Relaxed surfaces of TaMnAl (Cmcm)

Miller indices refer to the conventional cell with roughly a = 4.9 Å, b = 8.8 Å, c = 8.3 Å. A slab's termination, or an adsorbate's site, needn't be the most stable one. Unless it was free, the lattice is the bulk crystal's, which may come from another functional.

A (201) slab (40 Al, 40 Mn and 40 Ta atoms, net moment 0.3 μB), relaxed in r2SCAN with the first 42 atoms held:
120
Lattice="9.6229 0 0 -1.633 15.5743 0 0 0 26.8958" pbc="T T F"
Ta 7.914 4.117 11.502
Ta 2.286 11.904 11.502
Al 6.988 1.278 11.657
Al 1.36 9.066 11.657
Ta 0.433 6.227 11.812
Ta 4.428 14.014 11.812
Al -0.175 1.774 12.238
Al 3.82 9.561 12.238
Mn 5.244 2.976 12.265
Mn 7.242 6.869 12.263
Mn -0.384 10.764 12.265
Mn 1.614 14.656 12.263
Ta 3.072 4.873 12.719
Ta 7.067 12.66 12.719
Al 4.843 7.279 12.854
Al -0.785 15.066 12.854
Ta 2.619 1.897 12.989
Ta 6.614 9.684 12.989
Mn 0.447 3.793 13.444
Mn 2.444 7.688 13.445
Mn 4.442 11.581 13.444
Mn 6.439 15.475 13.445
Al 5.866 4.996 13.47
Al 0.238 12.783 13.47
Ta 5.257 0.543 13.896
Ta -0.371 8.33 13.896
Al 8.326 5.492 14.051
Al 2.698 13.279 14.051
Ta 7.4 2.653 14.207
Ta 1.772 10.44 14.207
Al 1.163 5.987 14.632
Al 5.158 13.774 14.632
Mn 4.585 3.295 14.658
Mn 6.583 7.19 14.659
Mn -1.042 11.082 14.658
Mn 0.955 14.977 14.659
Ta 0.416 1.299 15.113
Ta 4.41 9.086 15.113
Al 2.187 3.705 15.248
Al 6.182 11.492 15.248
Ta 3.958 6.11 15.384
Ta 7.953 13.897 15.384
Mn 6.596 2 7.442
Mn 0.939 9.782 7.445
Al 5.191 8.944 7.475
Al 6.039 6.576 8.056
Al 0.44 14.419 8.072
Ta 4.548 4.034 8.229
Ta -1.067 11.887 8.223
Mn 3.564 7.195 8.386
Mn 7.646 15.221 8.358
Ta 4.04 1.18 8.493
Mn 1.766 2.854 8.502
Ta 7.924 9.056 8.454
Al 7.213 4.336 8.619
Mn 5.882 10.971 8.564
Al 1.593 12.119 8.664
Al -0.01 4.855 9.22
Al 3.995 12.668 9.242
Ta 0.84 7.736 9.311
Ta 4.86 15.557 9.303
Ta 3.098 9.797 9.487
Ta 8.655 2.083 9.568
Al 2.469 5.314 9.787
Mn 7.887 6.59 9.787
Mn 0.261 10.419 9.848
Al 6.504 13.166 9.77
Mn 2.251 14.374 9.809
Mn 5.885 2.65 9.858
Ta 1.75 0.667 10.344
Ta 5.74 8.474 10.361
Al 3.457 3.044 10.529
Al 7.474 10.865 10.541
Ta 5.255 5.44 10.623
Ta -0.333 13.23 10.635
Mn 1.062 3.478 11.019
Mn 3.127 7.377 10.973
Mn 5.075 11.284 11.026
Mn 7.134 15.18 10.961
Al 8.509 8.576 11.143
Al 4.524 0.783 11.165
Al 3.238 1.417 15.792
Al 7.216 9.211 15.762
Mn 7.457 0.202 15.882
Mn -0.199 4.18 15.941
Mn 1.824 7.974 15.881
Mn 3.777 11.92 15.92
Ta 6.583 4.74 16.263
Ta 0.956 12.506 16.29
Al 5.71 1.913 16.358
Al 0.054 9.659 16.377
Ta 8.736 6.877 16.554
Ta 3.128 14.674 16.55
Al 8.14 2.466 17.094
Mn 3.93 3.591 17.064
Mn 5.984 7.556 17.129
Al 2.464 10.181 17.085
Mn 7.905 11.379 17.072
Mn 0.365 15.33 17.139
Ta 1.836 5.505 17.341
Ta 5.725 13.323 17.427
Ta 1.417 2.533 17.602
Ta 5.367 10.287 17.581
Al 9.213 0.159 17.674
Al 3.565 7.913 17.692
Mn 6.688 0.64 18.315
Al 4.544 5.662 18.251
Al -1.11 13.453 18.254
Mn 0.894 8.161 18.377
Ta 7.842 8.948 18.418
Ta 3.995 1.164 18.461
Mn 3.35 12.104 18.518
Mn 9.116 4.53 18.557
Ta 5.92 3.389 18.666
Ta 0.213 11.118 18.672
Al 7.08 6.064 18.857
Al 1.431 13.804 18.854
Al 3.906 14.418 19.425
Mn 3.015 3.749 19.463
Mn 6.993 11.517 19.474
